Relaxed structures: P63/mmc Na3P(10-10) on I4/mmm Li2CN2(101)

2 cells of Na3P(10-10) on 5 of Li2CN2(101), with [1-210] along [10-1]; the film is strained by +4.0% and −3.5% in the plane and +0.6% along its normal. The learned potential PET-MAD placed the film on the substrate, for up to three pairs of terminations. DFT then relaxed up to 6 Å on each side of the interface, with the rest of the substrate held and the rest of the film rigid, and the same atoms of each slab alone.

The interface (30 C, 60 Li, 60 N, 72 Na and 24 P atoms), relaxed in r2SCAN+rVV10:
246
Lattice="0 9.4536 0 -9.088 4.7268 0 0 0 60.48" pbc="T T F"
Li -5.453 4.276 7.847
Li -1.818 4.276 7.847
Li -7.27 9.003 7.847
Li -3.635 9.003 7.847
Li 0 9.003 7.847
N -3.633 3.525 8.139
N -9.085 8.252 8.139
N -5.45 8.252 8.139
N -1.815 8.252 8.139
N -7.268 12.978 8.139
C -3.634 2.38 8.565
C -9.087 7.107 8.565
C -5.452 7.107 8.565
C -1.817 7.107 8.565
C -7.269 11.834 8.565
N 0 1.229 9
N -5.453 5.955 9
N -1.818 5.955 9
N -7.27 10.682 9
N -3.635 10.682 9
Li -7.269 5.126 9.401
Li -3.634 5.126 9.401
Li -9.087 9.853 9.401
Li -5.452 9.853 9.401
Li -1.817 9.853 9.401
Li -0.003 1.141 11.062
Li -5.455 5.868 11.062
Li -1.82 5.868 11.062
Li -7.273 10.595 11.062
Li -3.638 10.594 11.062
N -7.272 4.997 11.453
N -3.637 4.997 11.453
N -0.002 4.997 11.453
N -5.454 9.723 11.453
N -1.819 9.723 11.453
C -7.271 3.862 11.914
C -3.636 3.862 11.914
C -0.001 3.862 11.914
C -5.454 8.589 11.914
C -1.819 8.589 11.914
N -3.635 2.727 12.374
N 0 2.727 12.374
N -5.453 7.453 12.374
N -1.818 7.453 12.374
N -7.27 12.18 12.374
Li -1.818 1.848 12.74
Li -7.27 6.575 12.74
Li -3.635 6.575 12.74
Li 0 6.575 12.74
Li -5.453 11.302 12.74
Li -3.635 2.547 14.418
Li 0 2.547 14.418
Li -5.453 7.274 14.418
Li -1.818 7.274 14.418
Li -7.27 12.001 14.418
N -1.818 1.669 14.784
N -7.27 6.396 14.784
N -3.635 6.396 14.784
N 0 6.396 14.784
N -5.453 11.123 14.784
C -7.27 5.26 15.257
C -3.635 5.26 15.257
C 0 5.26 15.257
C -5.453 9.987 15.257
C -1.818 9.987 15.257
N -7.27 4.124 15.73
N -3.635 4.124 15.73
N 0 4.124 15.73
N -5.453 8.851 15.73
N -1.818 8.851 15.73
Li -5.453 3.246 16.096
Li -1.818 3.246 16.096
Li -7.27 7.973 16.096
Li -3.635 7.973 16.096
Li 0 7.973 16.096
Li -7.27 3.945 17.774
Li -3.635 3.945 17.774
Li 0 3.945 17.774
Li -5.453 8.672 17.774
Li -1.818 8.672 17.774
N -5.453 3.067 18.14
N -1.818 3.067 18.14
N -7.27 7.794 18.14
N -3.635 7.794 18.14
N 0 7.794 18.14
C -1.818 1.931 18.613
C -7.27 6.658 18.613
C -3.635 6.658 18.613
C 0 6.658 18.613
C -5.453 11.385 18.613
N -7.27 5.522 19.086
N -3.635 5.522 19.086
N 0 5.522 19.086
N -5.453 10.249 19.086
N -1.818 10.249 19.086
Li -5.453 4.644 19.451
Li -1.818 4.644 19.451
Li -7.27 9.371 19.451
Li -3.635 9.371 19.451
Li 0 9.371 19.451
Li -7.27 5.343 21.129
Li -3.635 5.343 21.129
Li 0 5.343 21.129
Li -5.453 10.07 21.129
Li -1.818 10.07 21.129
N -1.829 4.449 21.498
N -5.451 4.467 21.504
N -7.271 9.248 21.509
N -3.626 9.177 21.501
N -0.003 9.194 21.506
C -7.271 8.085 21.901
C -5.418 3.333 21.972
C -1.81 3.321 21.983
C -3.648 8.048 21.983
C -0.037 8.058 21.971
N -7.272 6.923 22.294
N -0.066 6.924 22.44
N -5.392 11.653 22.445
N -1.79 2.192 22.469
N -3.67 6.919 22.468
Li -1.865 6.014 22.831
Li -9.071 6.061 22.781
Li -5.475 6.053 22.788
Li -3.596 10.741 22.841
Li -7.271 10.908 22.785
Li -7.272 6.832 24.27
Li -1.712 2.073 24.524
Li -3.744 6.78 24.521
Li -0.139 6.89 24.495
Li -5.336 11.655 24.51
N -1.913 5.851 24.873
N -8.947 5.988 24.943
N -5.603 5.97 24.949
C -7.271 9.821 24.934
N -3.55 10.58 24.887
N -7.248 8.61 24.959
N -7.279 11.062 24.951
C -0.163 0.127 25.328
C -5.287 4.838 25.349
C -1.804 4.732 25.374
C -3.65 9.457 25.38
N -0.421 8.458 25.742
N -5.012 3.728 25.774
N -1.68 3.619 25.876
N -3.767 8.34 25.877
Li -5.716 7.808 26.004
Li -8.788 7.875 26.055
Li -3.399 2.619 26.202
Li -2.042 7.351 26.177
Li -7.474 12.658 26.164
Na -7.24 5.757 27.098
Na -6.835 10.518 27.362
Na -4.462 3.976 28.324
Na -0.997 8.695 28.321
Na -1.298 3.736 28.356
Na -4.169 8.431 28.397
P -7.289 8.146 28.492
P -7.269 13.001 28.717
P -2.719 6.13 29.625
P -2.759 10.861 29.564
Na -8.871 10.816 29.773
Na -8.818 6.119 29.925
Na -5.753 6.089 29.97
Na -5.634 10.936 30.085
Na -2.762 3.739 31.156
Na -2.663 8.496 31.155
Na -7.261 8.463 31.311
Na -7.338 13.161 31.43
Na -1.157 6.084 32.724
Na -1.162 1.401 32.793
P -7.249 6.104 32.83
Na -4.209 6.117 32.752
P -7.209 10.787 32.844
Na -4.203 10.803 32.832
P -2.686 3.734 34.12
P -2.686 8.461 34.12
Na -5.711 3.724 34.174
Na -8.751 8.47 34.174
Na -5.711 8.451 34.174
Na -8.751 13.196 34.174
Na -7.235 6.096 35.623
Na -2.689 6.098 35.575
Na -7.235 10.822 35.623
Na -2.689 10.825 35.575
Na -4.205 3.74 37.026
Na -1.168 3.727 37.024
Na -4.205 8.466 37.026
Na -1.168 8.454 37.024
P -7.229 8.459 37.078
P -7.229 13.186 37.078
Na -8.751 6.106 38.442
Na -5.711 6.088 38.443
P -2.686 6.098 38.388
Na -8.751 10.833 38.442
Na -5.711 10.814 38.443
P -2.686 10.824 38.388
Na -2.689 3.735 39.843
Na -2.689 8.462 39.843
Na -7.235 8.459 39.892
Na -7.235 13.186 39.892
Na -1.168 1.364 41.292
P -7.229 6.096 41.346
Na -4.205 6.103 41.294
Na -1.168 6.091 41.292
P -7.229 10.822 41.346
Na -4.205 10.83 41.294
Na -5.711 3.724 42.711
P -2.686 3.734 42.657
Na -8.751 8.47 42.711
Na -5.711 8.451 42.711
P -2.686 8.461 42.657
Na -8.751 13.196 42.711
Na -2.689 6.098 44.111
Na -2.689 10.825 44.111
Na -7.235 6.096 44.16
Na -7.235 10.822 44.16
Na -4.205 3.74 45.563
Na -1.168 3.727 45.561
P -7.229 8.459 45.615
Na -4.205 8.466 45.563
Na -1.168 8.454 45.561
P -7.229 13.186 45.615
P -2.686 6.098 46.925
P -2.686 10.824 46.925
Na -8.751 6.106 46.979
Na -5.711 6.088 46.979
Na -8.751 10.833 46.979
Na -5.711 10.814 46.979
Na -2.69 3.735 48.342
Na -2.69 8.462 48.342
Na -7.231 8.456 48.512
Na -7.231 13.183 48.512
Na -1.174 1.37 49.807
Na -4.211 6.1 49.819
Na -1.174 6.096 49.807
Na -4.211 10.826 49.819
P -7.236 6.094 50.062
P -7.236 10.821 50.062
P -2.693 3.739 51.135
P -2.693 8.466 51.135
Na -5.656 3.736 51.282
Na -8.82 8.46 51.279
Na -5.656 8.463 51.282
Na -8.82 13.187 51.279
Na -2.68 6.101 52.643
Na -2.68 10.828 52.643

The strained slab of P63/mmc Na3P(10-10) alone (72 Na and 24 P atoms), relaxed in r2SCAN+rVV10:
96
Lattice="0 9.4536 0 -9.088 4.7268 0 0 0 40.32" pbc="T T F"
Na -7.247 6.023 7.396
Na -7.247 10.749 7.396
Na -4.298 3.653 8.749
Na -4.298 8.38 8.749
Na -1.128 3.658 8.751
Na -1.128 8.385 8.751
P -7.256 8.386 8.904
P -7.256 13.113 8.904
P -2.712 6.016 9.965
P -2.712 10.742 9.965
Na -8.773 6.02 10.222
Na -5.734 6.018 10.227
Na -8.773 10.747 10.222
Na -5.734 10.744 10.227
Na -2.713 3.649 11.512
Na -2.713 8.376 11.512
Na -7.26 8.382 11.696
Na -7.26 13.109 11.696
Na -1.193 1.294 13.054
P -7.254 6.019 13.121
Na -4.228 6.014 13.056
Na -1.193 6.02 13.054
P -7.254 10.746 13.121
Na -4.228 10.74 13.056
P -2.71 3.655 14.4
P -2.71 8.381 14.4
Na -5.736 3.645 14.454
Na -8.775 8.39 14.454
Na -5.736 8.371 14.454
Na -8.775 13.117 14.454
Na -7.26 6.016 15.904
Na -2.714 6.019 15.855
Na -7.26 10.743 15.904
Na -2.714 10.745 15.855
Na -1.193 3.648 17.304
Na -4.23 3.66 17.306
Na -4.23 8.387 17.306
Na -1.193 8.374 17.304
P -7.254 8.379 17.358
P -7.254 13.106 17.358
Na -8.775 6.026 18.723
Na -5.736 6.008 18.723
P -2.71 6.018 18.669
Na -5.736 10.735 18.723
P -2.71 10.745 18.669
Na -8.775 10.753 18.723
Na -2.714 3.655 20.123
Na -2.714 8.382 20.123
Na -7.26 8.379 20.172
Na -7.26 13.106 20.172
Na -1.193 1.284 21.573
P -7.254 6.016 21.626
Na -4.23 6.023 21.575
Na -1.193 6.011 21.573
P -7.254 10.743 21.626
Na -4.23 10.75 21.575
P -2.71 3.655 22.937
P -2.71 8.381 22.937
Na -5.736 3.645 22.991
Na -8.775 8.39 22.991
Na -5.736 8.371 22.991
Na -8.775 13.117 22.991
Na -7.26 6.016 24.441
Na -2.714 6.019 24.392
Na -7.26 10.743 24.441
Na -2.714 10.745 24.392
Na -1.193 3.648 25.841
Na -4.23 3.66 25.843
Na -4.23 8.387 25.843
Na -1.193 8.374 25.841
P -7.254 8.379 25.895
P -7.254 13.106 25.895
P -2.71 6.018 27.206
P -2.71 10.745 27.206
Na -8.775 6.026 27.259
Na -5.736 6.008 27.26
Na -5.736 10.735 27.26
Na -8.775 10.753 27.259
Na -2.715 3.655 28.622
Na -2.715 8.382 28.622
Na -7.256 8.376 28.793
Na -7.256 13.103 28.793
Na -1.198 1.29 30.088
Na -4.235 6.02 30.099
Na -1.198 6.017 30.088
Na -4.235 10.747 30.099
P -7.261 6.014 30.342
P -7.261 10.741 30.342
P -2.717 3.659 31.415
P -2.717 8.386 31.415
Na -5.68 3.656 31.562
Na -8.845 8.38 31.559
Na -5.68 8.383 31.562
Na -8.845 13.107 31.559
Na -2.704 6.022 32.923
Na -2.704 10.748 32.923
